Relaxed structures: Pnma SrIn2O4(100) on P-3m1 Er2O2Se(0001)

2 cells of SrIn2O4(100) on 6 of Er2O2Se(0001), with [010] along [1-100]; the film is strained by −0.4% and −1.9% in the plane and +1.1% along its normal. The learned potential PET-MAD placed the film on the substrate, for up to three pairs of terminations. DFT then relaxed up to 6 Å on each side of the interface, with the rest of the substrate held and the rest of the film rigid, and the same atoms of each slab alone.

The interface (36 Er, 32 In, 100 O, 18 Se and 16 Sr atoms), relaxed in r2SCAN+rVV10:
202
Lattice="0 6.5249 0 -11.3016 0 0 0 0 53.76" pbc="T T F"
O -7.534 2.175 7.231
O -3.767 2.175 7.231
O 0 2.175 7.231
O -9.418 5.437 7.231
O -5.651 5.437 7.231
O -1.883 5.437 7.231
Er -9.419 1.087 7.815
Er -5.652 1.087 7.815
Er -1.885 1.087 7.815
Er -7.536 4.349 7.815
Er -3.768 4.349 7.815
Er -0.001 4.349 7.815
Se -7.535 0.002 9.819
Se -3.767 0.002 9.819
Se 0 0.002 9.819
Se -9.418 3.264 9.819
Se -5.651 3.264 9.819
Se -1.884 3.264 9.819
Er -7.538 2.174 11.822
Er -3.771 2.174 11.822
Er -0.004 2.174 11.822
Er -9.422 5.436 11.822
Er -5.654 5.436 11.822
Er -1.887 5.436 11.822
O -9.418 1.087 12.414
O -5.651 1.087 12.414
O -1.884 1.087 12.414
O -7.534 4.35 12.414
O -3.767 4.35 12.414
O 0 4.35 12.414
O -7.534 2.175 14.098
O -3.767 2.175 14.098
O 0 2.175 14.098
O -9.418 5.438 14.098
O -5.651 5.438 14.098
O -1.884 5.438 14.098
Er -9.418 1.087 14.655
Er -5.651 1.087 14.655
Er -1.884 1.087 14.655
Er -7.534 4.35 14.655
Er -3.767 4.35 14.655
Er 0 4.35 14.655
Se -7.534 0 16.612
Se -3.767 0 16.612
Se 0 0 16.612
Se -9.418 3.263 16.612
Se -5.651 3.263 16.612
Se -1.884 3.263 16.612
Er -7.534 2.175 18.569
Er -3.767 2.175 18.569
Er 0 2.175 18.569
Er -9.418 5.438 18.569
Er -5.651 5.438 18.569
Er -1.884 5.438 18.569
O -9.418 1.087 19.126
O -5.651 1.087 19.126
O -1.884 1.087 19.126
O -7.534 4.35 19.126
O -3.767 4.35 19.126
O 0 4.35 19.126
O -7.534 2.175 20.81
O -3.767 2.175 20.81
O 0 2.175 20.81
O -9.418 5.438 20.81
O -5.651 5.438 20.81
O -1.884 5.438 20.81
Er -9.425 1.08 21.385
Er -5.664 1.084 21.359
Er -1.863 1.084 21.373
Er -7.53 4.346 21.356
Er -3.77 4.342 21.356
Er -11.294 4.364 21.37
Se -5.635 3.174 23.313
Se -1.94 3.272 23.334
Se -9.348 3.363 23.326
Se -11.296 6.486 23.311
Se -7.537 6.457 23.341
Se -3.772 0.118 23.393
Er -11.207 2.262 25.017
Er -7.608 2.05 25.126
Er -5.596 5.321 25.093
Er -1.995 5.479 25.25
Er -3.582 2.265 25.615
O -3.805 4.337 25.677
O -1.538 1.07 25.839
O -9.512 1.238 25.778
O -0.262 4.291 26.071
O -5.968 0.806 26.218
O -6.788 3.87 26.196
Er -9.817 5.717 26.586
O -2.512 5.693 27.594
O -2.741 2.513 27.655
In -1.317 0.865 28.009
In -1.177 4.084 28.047
O -8.909 4.19 28.014
O -8.722 0.567 28.093
In -6.626 0.739 28.217
In -6.753 4.041 28.232
O -11.12 5.826 28.407
O -0.033 2.418 28.661
O -4.848 0.802 29.246
In -9.346 2.373 29.216
O -4.894 4.056 29.196
O -7.211 2.399 29.516
In -3.571 5.679 29.548
In -3.575 2.455 29.636
In -9.228 5.667 29.645
O -7.07 5.644 29.655
O -2.143 0.801 30.03
O -2.106 4.095 30.031
O -9.898 4.034 30.848
O -9.88 0.814 30.853
Sr -0.599 2.435 31.24
Sr -0.667 5.713 31.26
Sr -6.268 0.794 31.386
Sr -6.26 4.042 31.387
O -4.239 2.431 31.743
O -4.224 5.683 31.731
O -7.747 2.428 32.581
O -7.759 5.689 32.559
In -9.197 0.796 32.96
O -1.491 0.804 32.963
In -9.197 4.058 32.96
O -1.491 4.067 32.963
In -3.609 0.792 33.071
In -3.609 4.054 33.071
O -10.453 2.428 33.544
O -10.453 5.691 33.544
O -5.545 0.808 33.99
O -5.545 4.071 33.99
In -1.087 2.445 34.463
In -1.087 5.708 34.463
In -6.799 2.441 34.576
O -3.204 2.43 34.571
In -6.799 5.703 34.576
O -3.204 5.692 34.571
O -8.246 0.805 34.972
O -8.246 4.068 34.972
O -0.471 0.817 35.826
O -0.471 4.079 35.826
Sr -9.717 2.437 36.207
Sr -9.717 5.699 36.207
Sr -4.067 0.805 36.297
Sr -4.067 4.068 36.297
O -6.122 2.447 36.676
O -6.122 5.709 36.676
O -2.595 2.436 37.531
O -2.595 5.698 37.531
O -8.855 0.799 37.931
In -1.147 0.808 37.928
O -8.855 4.062 37.931
In -1.147 4.071 37.928
In -6.737 0.811 38.041
In -6.737 4.074 38.041
O -11.195 2.439 38.511
O -11.195 5.702 38.511
O -4.802 0.796 38.959
O -4.802 4.058 38.959
In -9.259 2.42 39.431
In -9.259 5.683 39.431
O -7.142 2.436 39.54
In -3.547 2.426 39.543
O -7.142 5.698 39.54
In -3.547 5.689 39.543
O -2.1 0.8 39.94
O -2.1 4.062 39.94
O -9.876 0.787 40.794
O -9.876 4.05 40.794
Sr -0.63 2.432 41.174
Sr -0.63 5.694 41.174
Sr -6.28 0.801 41.265
Sr -6.28 4.063 41.265
O -4.199 2.428 41.633
O -4.199 5.69 41.633
O -7.765 2.428 42.513
O -7.765 5.69 42.513
In -9.202 0.796 42.864
O -1.519 0.798 42.901
In -9.202 4.059 42.864
O -1.519 4.06 42.901
In -3.618 0.797 43.017
In -3.618 4.059 43.017
O -10.463 2.427 43.426
O -10.463 5.689 43.426
O -5.583 0.799 43.784
O -5.583 4.062 43.784
In -1.106 2.428 44.407
In -1.106 5.691 44.407
In -6.798 2.43 44.512
In -6.798 5.693 44.512
O -3.214 2.43 44.595
O -3.214 5.693 44.595
O -8.335 0.795 44.912
O -8.335 4.058 44.912
O -0.322 0.796 45.677
O -0.322 4.058 45.677
Sr -9.79 2.425 45.932
Sr -9.79 5.687 45.932
Sr -4.402 0.803 46.195
Sr -4.402 4.066 46.195
O -5.972 2.433 46.398
O -5.972 5.696 46.398

The strained slab of Pnma SrIn2O4(100) alone (32 In, 64 O and 16 Sr atoms), relaxed in r2SCAN+rVV10:
112
Lattice="0 6.5249 0 -11.3016 0 0 0 0 32" pbc="T T F"
O -2.481 2.402 6.636
O -2.482 5.665 6.635
O -8.676 0.77 6.959
O -8.676 4.033 6.959
In -1.227 0.771 7.079
In -1.227 4.034 7.079
In -6.729 0.771 7.395
In -6.729 4.033 7.395
O -11.264 2.402 7.652
O -11.263 5.664 7.652
O -4.838 0.771 8.038
O -4.838 4.033 8.038
In -9.301 2.402 8.319
In -9.3 5.664 8.319
In -3.529 2.402 8.542
In -3.529 5.664 8.542
O -7.125 2.402 8.717
O -7.125 5.665 8.717
O -2.16 0.771 9.074
O -2.16 4.033 9.074
O -9.824 0.771 9.802
O -9.824 4.033 9.802
Sr -0.582 2.403 10.229
Sr -0.583 5.665 10.229
Sr -6.242 0.772 10.452
Sr -6.242 4.035 10.452
O -4.234 2.399 10.69
O -4.234 5.662 10.69
O -7.719 2.403 11.587
O -7.719 5.666 11.587
In -9.168 0.768 11.939
O -1.462 0.776 11.942
In -9.168 4.03 11.939
O -1.462 4.039 11.942
In -3.58 0.763 12.05
In -3.58 4.026 12.05
O -10.423 2.4 12.523
O -10.423 5.662 12.523
O -5.515 0.78 12.969
O -5.515 4.043 12.969
In -1.058 2.417 13.442
In -1.058 5.68 13.442
In -6.77 2.413 13.555
O -3.174 2.401 13.55
In -6.77 5.675 13.555
O -3.174 5.664 13.55
O -8.216 0.777 13.951
O -8.216 4.04 13.951
O -0.442 0.789 14.806
O -0.442 4.051 14.806
Sr -9.688 2.409 15.186
Sr -9.688 5.671 15.186
Sr -4.037 0.777 15.276
Sr -4.037 4.04 15.276
O -6.093 2.418 15.655
O -6.093 5.681 15.655
O -2.566 2.408 16.51
O -2.566 5.67 16.51
O -8.826 0.771 16.91
In -1.118 0.78 16.907
O -8.826 4.034 16.91
In -1.118 4.043 16.907
In -6.708 0.783 17.02
In -6.708 4.045 17.02
O -11.165 2.411 17.491
O -11.165 5.673 17.491
O -4.772 0.768 17.938
O -4.772 4.03 17.938
In -9.23 2.392 18.41
In -9.23 5.655 18.41
O -7.113 2.407 18.519
In -3.517 2.398 18.522
O -7.113 5.67 18.519
In -3.517 5.661 18.522
O -2.071 0.772 18.919
O -2.071 4.034 18.919
O -9.847 0.759 19.773
O -9.847 4.022 19.773
Sr -6.25 0.772 20.244
Sr -0.6 2.404 20.153
Sr -6.25 4.035 20.244
Sr -0.6 5.666 20.153
O -4.169 2.4 20.612
O -4.169 5.662 20.612
O -7.736 2.4 21.493
O -7.736 5.662 21.493
In -9.172 0.768 21.843
In -9.172 4.03 21.843
O -1.49 0.77 21.88
O -1.49 4.032 21.88
In -3.589 0.769 21.996
In -3.589 4.031 21.996
O -10.434 2.399 22.405
O -10.434 5.661 22.405
O -5.554 0.771 22.764
O -5.554 4.034 22.764
In -1.077 2.4 23.386
In -1.077 5.662 23.386
In -6.768 2.402 23.491
In -6.768 5.665 23.491
O -3.184 2.402 23.574
O -3.184 5.665 23.574
O -8.306 0.767 23.892
O -8.306 4.03 23.892
O -0.293 0.767 24.656
O -0.293 4.03 24.656
Sr -9.76 2.396 24.911
Sr -9.76 5.659 24.911
Sr -4.373 0.775 25.174
Sr -4.373 4.037 25.174
O -5.942 2.405 25.378
O -5.942 5.667 25.378

The interface (36 Er, 32 In, 100 O, 18 Se and 16 Sr atoms), relaxed in r2SCAN+rVV10:
202
Lattice="0 6.5249 0 -11.3016 0 0 0 0 53.76" pbc="T T F"
O -7.534 2.175 7.046
O -3.767 2.175 7.046
O 0 2.175 7.046
O -9.418 5.437 7.046
O -5.651 5.437 7.046
O -1.883 5.437 7.046
Er -9.419 1.087 7.63
Er -5.652 1.087 7.63
Er -1.885 1.087 7.63
Er -7.536 4.349 7.63
Er -3.768 4.349 7.63
Er -0.001 4.349 7.63
Se -7.535 0.002 9.635
Se -3.767 0.002 9.635
Se 0 0.002 9.635
Se -9.418 3.264 9.635
Se -5.651 3.264 9.635
Se -1.884 3.264 9.635
Er -7.538 2.174 11.638
Er -3.771 2.174 11.638
Er -0.004 2.174 11.638
Er -9.422 5.436 11.638
Er -5.654 5.436 11.638
Er -1.887 5.436 11.638
O -9.418 1.087 12.229
O -5.651 1.087 12.229
O -1.884 1.087 12.229
O -7.534 4.35 12.229
O -3.767 4.35 12.229
O 0 4.35 12.229
O -7.534 2.175 13.913
O -3.767 2.175 13.913
O 0 2.175 13.913
O -9.418 5.438 13.913
O -5.651 5.438 13.913
O -1.884 5.438 13.913
Er -9.418 1.087 14.47
Er -5.651 1.087 14.47
Er -1.884 1.087 14.47
Er -7.534 4.35 14.47
Er -3.767 4.35 14.47
Er 0 4.35 14.47
Se -7.534 0 16.427
Se -3.767 0 16.427
Se 0 0 16.427
Se -9.418 3.263 16.427
Se -5.651 3.263 16.427
Se -1.884 3.263 16.427
Er -7.534 2.175 18.384
Er -3.767 2.175 18.384
Er 0 2.175 18.384
Er -9.418 5.438 18.384
Er -5.651 5.438 18.384
Er -1.884 5.438 18.384
O -9.418 1.087 18.941
O -5.651 1.087 18.941
O -1.884 1.087 18.941
O -7.534 4.35 18.941
O -3.767 4.35 18.941
O 0 4.35 18.941
O -7.534 2.175 20.625
O -3.767 2.175 20.625
O 0 2.175 20.625
O -9.418 5.438 20.625
O -5.651 5.438 20.625
O -1.884 5.438 20.625
Er -9.425 1.092 21.184
Er -5.641 1.077 21.17
Er -1.886 1.09 21.207
Er -7.548 4.344 21.166
Er -0.002 4.348 21.209
Er -3.753 4.352 21.184
Se -7.502 0.007 23.128
Se -9.396 3.219 23.106
Se -5.692 3.32 23.116
Se -3.789 6.457 23.12
Se -0.04 0.056 23.247
Se -1.837 3.269 23.213
Er -3.833 2.139 24.855
Er -9.426 5.386 24.883
Er -7.521 2.164 25.001
Er -5.645 5.435 25.144
Er -1.727 5.365 25.411
O -5.648 1.078 25.609
O -2.221 1.008 25.713
O -11.047 4.265 25.677
O -7.613 4.359 25.743
Er -0.138 2.118 25.773
O -3.799 4.289 25.829
O -9.258 1.071 25.967
O -1.409 5.398 27.59
O -0.92 2.217 27.729
Sr -2.849 0.603 28.12
Sr -2.98 3.751 28.174
Sr -8.475 5.337 28.19
Sr -8.586 2.063 28.312
O -6.721 0.445 28.674
O -6.671 3.71 28.678
O -10.108 0.433 29.296
O -10.083 3.775 29.295
In -0.311 5.37 29.605
In -0.26 2.13 29.738
O -3.885 5.397 29.725
O -3.89 2.116 29.777
In -6.013 2.087 29.936
In -5.999 5.356 29.942
O -1.524 0.483 30.321
O -1.531 3.762 30.356
O -7.965 2.096 30.873
O -7.934 5.362 30.885
In -3.461 0.473 31.273
In -3.465 3.741 31.303
In -9.214 0.451 31.391
O -5.561 0.474 31.43
O -5.559 3.736 31.437
In -9.208 3.75 31.392
O -10.656 2.107 31.731
O -10.674 5.367 31.712
O -2.835 2.102 32.635
O -2.845 5.374 32.635
Sr -0.802 0.468 33.006
Sr -0.799 3.741 33.008
Sr -6.474 2.102 33.123
Sr -6.471 5.367 33.127
O -8.523 0.481 33.486
O -8.523 3.743 33.486
O -4.996 0.47 34.341
O -4.996 3.732 34.341
O -11.256 2.096 34.741
In -3.548 2.105 34.738
O -11.256 5.359 34.741
In -3.548 5.368 34.738
In -9.138 2.108 34.851
In -9.138 5.37 34.851
O -2.294 0.473 35.322
O -2.294 3.736 35.322
O -7.202 2.093 35.769
O -7.202 5.355 35.769
In -0.359 0.455 36.241
In -0.359 3.717 36.241
O -9.543 0.47 36.35
In -5.947 0.461 36.353
O -9.543 3.732 36.35
In -5.947 3.723 36.353
O -4.501 2.097 36.75
O -4.501 5.359 36.75
O -0.975 2.084 37.604
O -0.975 5.347 37.604
Sr -3.03 0.466 37.984
Sr -3.03 3.729 37.984
Sr -8.68 2.097 38.075
Sr -8.68 5.36 38.075
O -6.625 0.454 38.454
O -6.625 3.717 38.454
O -10.152 0.466 39.309
O -10.152 3.728 39.309
O -3.892 2.101 39.709
In -0.297 2.093 39.706
O -3.892 5.364 39.709
In -0.297 5.355 39.706
In -6.01 2.088 39.818
In -6.01 5.351 39.818
O -1.552 0.462 40.291
O -1.552 3.725 40.291
O -7.945 2.105 40.737
O -7.945 5.368 40.737
In -3.487 0.48 41.209
In -3.487 3.742 41.209
In -9.2 0.475 41.322
O -5.604 0.464 41.317
In -9.2 3.738 41.322
O -5.604 3.726 41.317
O -10.651 2.101 41.67
O -10.651 5.364 41.67
O -2.837 2.106 42.565
O -2.837 5.369 42.565
Sr -0.828 0.469 42.816
Sr -0.828 3.732 42.816
Sr -6.481 2.103 43.031
Sr -6.481 5.365 43.031
O -8.55 0.471 43.45
O -8.55 3.734 43.45
O -4.903 0.474 44.186
O -4.903 3.737 44.186
O -11.245 2.102 44.548
O -11.245 5.364 44.548
In -3.539 2.106 44.722
In -3.539 5.368 44.722
In -9.07 2.102 44.939
In -9.07 5.364 44.939
O -2.224 0.475 45.214
O -2.224 3.737 45.214
O -7.101 2.106 45.598
O -7.101 5.368 45.598
In -0.339 0.469 45.883
In -0.339 3.731 45.883
In -5.84 0.475 46.183
In -5.84 3.737 46.183
O -9.688 0.471 46.3
O -9.688 3.734 46.3
O -4.587 2.105 46.636
O -4.587 5.367 46.636

The strained slab of Pnma SrIn2O4(100) alone (32 In, 64 O and 16 Sr atoms), relaxed in r2SCAN+rVV10:
112
Lattice="0 6.5249 0 -11.3016 0 0 0 0 32" pbc="T T F"
O -1.115 2.091 6.613
O -1.116 5.354 6.613
Sr -2.692 0.461 6.852
Sr -2.692 3.723 6.852
Sr -8.626 2.098 7.106
Sr -8.627 5.361 7.106
O -6.779 0.465 7.33
O -6.779 3.727 7.33
O -10.075 0.465 8.11
O -10.075 3.728 8.11
O -3.892 2.093 8.419
O -3.892 5.356 8.419
In -0.302 2.094 8.511
In -0.302 5.357 8.511
In -6 2.095 8.61
In -6 5.357 8.61
O -1.53 0.463 9.218
O -1.53 3.725 9.218
O -7.944 2.096 9.583
O -7.944 5.358 9.582
In -3.49 0.462 9.999
In -3.49 3.725 9.998
O -5.587 0.463 10.11
O -5.587 3.725 10.11
In -9.204 0.465 10.167
In -9.204 3.727 10.167
O -10.647 2.095 10.511
O -10.647 5.358 10.511
O -2.905 2.093 11.377
O -2.905 5.355 11.377
Sr -0.838 0.461 11.759
Sr -6.455 2.092 11.843
Sr -0.838 3.724 11.759
Sr -6.455 5.355 11.843
O -8.527 0.47 12.228
O -8.527 3.733 12.228
O -5 0.46 13.083
O -5 3.722 13.083
O -11.26 2.086 13.483
In -3.552 2.095 13.48
O -11.26 5.348 13.483
In -3.552 5.357 13.48
In -9.142 2.098 13.593
In -9.142 5.36 13.593
O -2.298 0.463 14.064
O -2.298 3.725 14.064
O -7.206 2.082 14.511
O -7.206 5.345 14.511
In -0.363 0.444 14.983
In -0.363 3.707 14.983
O -9.547 0.46 15.092
In -5.951 0.45 15.095
O -9.547 3.722 15.092
In -5.951 3.713 15.095
O -4.505 2.086 15.492
O -4.505 5.349 15.492
O -0.979 2.074 16.346
O -0.979 5.336 16.346
Sr -3.034 0.456 16.726
Sr -3.034 3.718 16.726
Sr -8.684 2.087 16.817
Sr -8.684 5.349 16.817
O -6.629 0.444 17.197
O -6.629 3.706 17.197
O -10.156 0.456 18.052
O -10.156 3.718 18.052
In -0.301 2.082 18.448
In -0.301 5.345 18.448
O -3.896 2.091 18.451
O -3.896 5.353 18.451
In -6.014 2.078 18.56
In -6.014 5.34 18.56
O -1.556 0.452 19.033
O -1.556 3.714 19.033
O -7.949 2.095 19.479
O -7.949 5.357 19.479
In -3.491 0.469 19.952
In -3.491 3.732 19.952
In -9.204 0.465 20.064
O -5.608 0.454 20.059
In -9.204 3.727 20.064
O -5.608 3.716 20.059
O -10.655 2.091 20.413
O -10.655 5.354 20.413
O -2.841 2.096 21.307
O -2.841 5.358 21.307
Sr -0.832 0.459 21.558
Sr -0.832 3.721 21.558
Sr -6.485 2.093 21.773
Sr -6.485 5.355 21.773
O -8.554 0.461 22.192
O -8.554 3.724 22.192
O -4.907 0.464 22.928
O -4.907 3.726 22.928
O -11.249 2.092 23.29
O -11.249 5.354 23.29
In -3.543 2.095 23.464
In -3.543 5.357 23.464
In -9.074 2.091 23.681
In -9.074 5.354 23.681
O -2.228 0.464 23.956
O -2.228 3.727 23.956
O -7.106 2.095 24.34
O -7.106 5.358 24.34
In -0.343 0.458 24.625
In -0.343 3.721 24.625
In -5.844 0.464 24.925
In -5.844 3.727 24.925
O -9.692 0.461 25.042
O -9.692 3.723 25.042
O -4.591 2.094 25.378
O -4.591 5.357 25.378

The interface (36 Er, 32 In, 100 O, 18 Se and 16 Sr atoms), relaxed in r2SCAN+rVV10:
202
Lattice="0 6.5249 0 -11.3016 0 0 0 0 53.76" pbc="T T F"
O -7.534 2.175 6.878
O -3.767 2.175 6.878
O 0 2.175 6.878
O -9.418 5.437 6.878
O -5.651 5.437 6.878
O -1.883 5.437 6.878
Er -9.419 1.087 7.462
Er -5.652 1.087 7.462
Er -1.885 1.087 7.462
Er -7.536 4.349 7.462
Er -3.768 4.349 7.462
Er -0.001 4.349 7.462
Se -7.535 0.002 9.467
Se -3.767 0.002 9.467
Se 0 0.002 9.467
Se -9.418 3.264 9.467
Se -5.651 3.264 9.467
Se -1.884 3.264 9.467
Er -7.538 2.174 11.47
Er -3.771 2.174 11.47
Er -0.004 2.174 11.47
Er -9.422 5.436 11.47
Er -5.654 5.436 11.47
Er -1.887 5.436 11.47
O -9.418 1.087 12.062
O -5.651 1.087 12.062
O -1.884 1.087 12.062
O -7.534 4.35 12.062
O -3.767 4.35 12.062
O 0 4.35 12.062
O -7.534 2.175 13.745
O -3.767 2.175 13.745
O 0 2.175 13.745
O -9.418 5.438 13.745
O -5.651 5.438 13.745
O -1.884 5.438 13.745
Er -9.418 1.087 14.302
Er -5.651 1.087 14.302
Er -1.884 1.087 14.302
Er -7.534 4.35 14.302
Er -3.767 4.35 14.302
Er 0 4.35 14.302
Se -7.534 0 16.259
Se -3.767 0 16.259
Se 0 0 16.259
Se -9.418 3.263 16.259
Se -5.651 3.263 16.259
Se -1.884 3.263 16.259
Er -7.534 2.175 18.217
Er -3.767 2.175 18.217
Er 0 2.175 18.217
Er -9.418 5.438 18.217
Er -5.651 5.438 18.217
Er -1.884 5.438 18.217
O -9.418 1.087 18.773
O -5.651 1.087 18.773
O -1.884 1.087 18.773
O -7.534 4.35 18.773
O -3.767 4.35 18.773
O 0 4.35 18.773
O -7.534 2.175 20.457
O -3.767 2.175 20.457
O 0 2.175 20.457
O -9.418 5.438 20.457
O -5.651 5.438 20.457
O -1.884 5.438 20.457
Er -9.421 1.077 20.995
Er -5.64 1.083 21.018
Er -1.89 1.102 21.033
Er -7.527 4.345 20.993
Er -3.755 4.357 21.031
Er -0.024 4.351 21.005
Se -9.51 3.301 22.917
Se -7.551 6.454 22.894
Se -11.298 0.005 23.019
Se -5.567 3.279 22.973
Se -1.874 3.267 23.012
Se -3.751 0.04 23.058
Er -7.588 2.166 24.485
Er -0.07 2.177 24.947
Er -9.45 5.434 24.925
Er -5.508 5.426 24.993
Er -1.858 5.439 25.021
O -5.944 1.052 25.402
O -7.533 4.348 25.389
O -9.306 1.075 25.524
Er -3.874 2.179 25.485
O -3.664 4.338 25.537
O -1.872 1.098 25.596
O -11.252 4.319 25.594
Sr -7.281 0.592 27.405
O -4.955 2.362 27.526
O -5.384 5.555 27.533
Sr -7.142 3.813 27.629
O -8.952 5.496 28.1
O -8.792 2.268 28.443
In -4.503 0.681 28.893
O -2.429 0.658 28.86
In -10.212 3.932 28.943
In -4.4 3.993 28.854
O -2.34 3.964 28.857
In -10.156 0.645 28.971
O -11.286 2.281 29.539
O -11.271 5.572 29.614
O -6.54 0.675 29.791
O -6.469 3.934 29.939
In -2.021 2.302 30.164
In -2.007 5.585 30.202
O -4.172 2.316 30.404
O -4.182 5.577 30.398
In -7.716 2.297 30.549
In -7.66 5.559 30.593
O -9.129 3.956 30.847
O -9.113 0.631 30.876
O -1.388 0.68 31.694
O -1.388 3.93 31.694
Sr -10.72 2.302 32.113
Sr -4.899 3.933 32.133
Sr -10.713 5.561 32.126
Sr -4.891 0.683 32.154
O -6.995 2.293 32.568
O -6.96 5.57 32.591
O -3.485 2.304 33.405
O -3.485 5.567 33.405
O -9.745 0.678 33.805
In -2.037 0.669 33.802
O -9.745 3.94 33.805
In -2.037 3.931 33.802
In -7.627 0.666 33.915
In -7.627 3.929 33.915
O -0.783 2.301 34.385
O -0.783 5.563 34.385
O -5.691 0.682 34.833
O -5.691 3.944 34.833
In -10.149 2.32 35.305
In -10.149 5.582 35.305
O -8.032 2.304 35.414
In -4.436 2.313 35.417
O -8.032 5.567 35.414
In -4.436 5.576 35.417
O -2.99 0.677 35.814
O -2.99 3.94 35.814
O -10.766 0.69 36.668
O -10.766 3.952 36.668
Sr -1.52 2.308 37.048
Sr -1.52 5.57 37.048
Sr -7.17 0.677 37.139
Sr -7.17 3.939 37.139
O -5.114 2.32 37.518
O -5.114 5.582 37.518
O -8.641 2.308 38.373
O -8.641 5.571 38.373
In -10.087 0.682 38.77
O -2.381 0.673 38.773
In -10.087 3.944 38.77
O -2.381 3.936 38.773
In -4.499 0.686 38.882
In -4.499 3.948 38.882
O -0.041 2.312 39.355
O -0.041 5.574 39.355
O -6.434 0.669 39.801
O -6.434 3.932 39.801
In -1.977 2.294 40.273
In -1.977 5.557 40.273
In -7.689 2.299 40.386
O -4.093 2.31 40.381
In -7.689 5.561 40.386
O -4.093 5.573 40.381
O -9.136 0.672 40.783
O -9.136 3.934 40.783
O -1.348 0.668 41.613
O -1.348 3.93 41.613
Sr -10.552 2.303 42.038
Sr -10.552 5.566 42.038
Sr -5.069 0.672 42.074
Sr -5.069 3.934 42.074
O -7.032 2.301 42.486
O -7.032 5.564 42.486
O -3.473 2.302 43.335
O -3.473 5.565 43.335
In -2.033 0.671 43.636
In -2.033 3.934 43.636
O -9.843 0.672 43.754
O -9.843 3.934 43.754
In -7.672 0.673 44.005
In -7.672 3.936 44.005
O -0.904 2.303 44.355
O -0.904 5.565 44.355
O -5.608 0.669 44.624
O -5.608 3.932 44.624
In -4.496 2.301 45.24
In -4.496 5.563 45.24
In -10.128 2.304 45.293
O -8.067 2.305 45.298
In -10.128 5.567 45.293
O -8.067 5.567 45.298
O -3.206 0.674 46.033
O -3.206 3.937 46.033
O -11.037 0.675 46.49
O -11.037 3.938 46.49
Sr -1.45 2.307 46.765
Sr -1.45 5.569 46.765

The strained slab of Pnma SrIn2O4(100) alone (32 In, 64 O and 16 Sr atoms), relaxed in r2SCAN+rVV10:
112
Lattice="0 6.5249 0 -11.3016 0 0 0 0 33.6" pbc="T T F"
Sr -7.128 0.692 7.133
Sr -7.129 3.954 7.134
O -5.402 2.323 7.397
O -5.402 5.586 7.397
O -8.867 2.323 7.872
O -8.867 5.585 7.872
In -4.506 0.692 8.611
O -2.438 0.693 8.586
In -4.506 3.955 8.611
O -2.438 3.955 8.586
In -10.165 0.692 8.667
In -10.165 3.955 8.667
O -11.284 2.323 9.26
O -11.284 5.586 9.26
O -6.579 0.692 9.529
O -6.579 3.954 9.529
In -2.038 2.324 9.889
In -2.038 5.586 9.889
O -4.21 2.324 10.144
O -4.21 5.587 10.143
In -7.697 2.323 10.259
In -7.697 5.586 10.259
O -9.141 0.692 10.556
O -9.141 3.954 10.557
O -1.395 0.693 11.398
O -1.395 3.955 11.398
Sr -10.734 2.324 11.825
Sr -10.734 5.587 11.825
Sr -4.916 0.694 11.867
Sr -4.916 3.957 11.867
O -7.003 2.321 12.277
O -7.003 5.583 12.277
O -3.501 2.324 13.112
O -3.501 5.587 13.112
O -9.761 0.698 13.512
In -2.053 0.689 13.509
O -9.761 3.961 13.512
In -2.053 3.951 13.509
In -7.643 0.686 13.622
In -7.643 3.949 13.622
O -0.799 2.321 14.093
O -0.799 5.583 14.093
O -5.707 0.702 14.54
O -5.707 3.964 14.54
In -10.165 2.34 15.012
In -10.165 5.602 15.012
O -8.048 2.325 15.121
In -4.452 2.334 15.124
O -8.048 5.587 15.121
In -4.452 5.596 15.124
O -3.006 0.698 15.521
O -3.006 3.96 15.521
O -10.781 0.71 16.375
O -10.781 3.973 16.375
Sr -7.185 0.697 16.847
Sr -1.535 2.328 16.756
Sr -7.185 3.96 16.847
Sr -1.535 5.59 16.756
O -5.13 2.34 17.226
O -5.13 5.603 17.226
O -8.657 2.328 18.081
O -8.657 5.591 18.081
In -10.103 0.702 18.478
O -2.397 0.693 18.481
In -10.103 3.964 18.478
O -2.397 3.956 18.481
In -4.515 0.706 18.589
In -4.515 3.968 18.589
O -0.057 2.332 19.062
O -0.057 5.595 19.062
O -6.45 0.689 19.508
O -6.45 3.952 19.508
In -1.992 2.315 19.981
In -1.992 5.577 19.981
In -7.705 2.319 20.094
O -4.109 2.33 20.089
In -7.705 5.582 20.094
O -4.109 5.593 20.089
O -9.151 0.692 20.49
O -9.151 3.954 20.49
O -1.363 0.688 21.32
O -1.363 3.95 21.32
Sr -10.567 2.324 21.746
Sr -10.567 5.586 21.746
Sr -5.085 0.692 21.781
Sr -5.085 3.954 21.781
O -7.048 2.322 22.194
O -7.048 5.584 22.194
O -3.488 2.322 23.043
O -3.488 5.585 23.043
In -2.049 0.691 23.344
In -2.049 3.954 23.344
O -9.858 0.692 23.462
O -9.858 3.954 23.462
In -7.688 0.694 23.712
In -7.688 3.956 23.712
O -0.92 2.323 24.062
O -0.92 5.585 24.062
O -5.623 0.689 24.331
O -5.623 3.952 24.331
In -4.512 2.321 24.947
In -4.512 5.583 24.947
In -10.144 2.324 25.001
O -8.083 2.325 25.006
In -10.144 5.587 25.001
O -8.083 5.587 25.006
O -3.221 0.695 25.74
O -3.221 3.957 25.74
O -11.052 0.696 26.198
O -11.052 3.958 26.198
Sr -1.466 2.327 26.473
Sr -1.466 5.589 26.473
